Relaxed structures from a DFT study of gaseous BrF; name: bromine monofluoride

They can include metastable forms and fragments. An ion may have rearranged or come apart. Learned potentials proposed many of the starting structures.

The neutral form of BrF (1 Br and 1 F atoms, singlet), relaxed in ωB97X-D3(BJ):
2
pbc="F F F"
Br -0.01 0.797 -0.368
F 0.01 -0.797 0.368

The cation of BrF (1 Br and 1 F atoms, charge +1, doublet), relaxed in ωB97X-D3(BJ):
2
pbc="F F F"
Br -0.011 0.746 -0.375
F 0.011 -0.746 0.375

The anion of BrF (1 Br and 1 F atoms, charge -1, doublet), relaxed in ωB97X-D3(BJ):
2
pbc="F F F"
Br -0.01 1.04 -0.473
F 0.01 -1.04 0.473
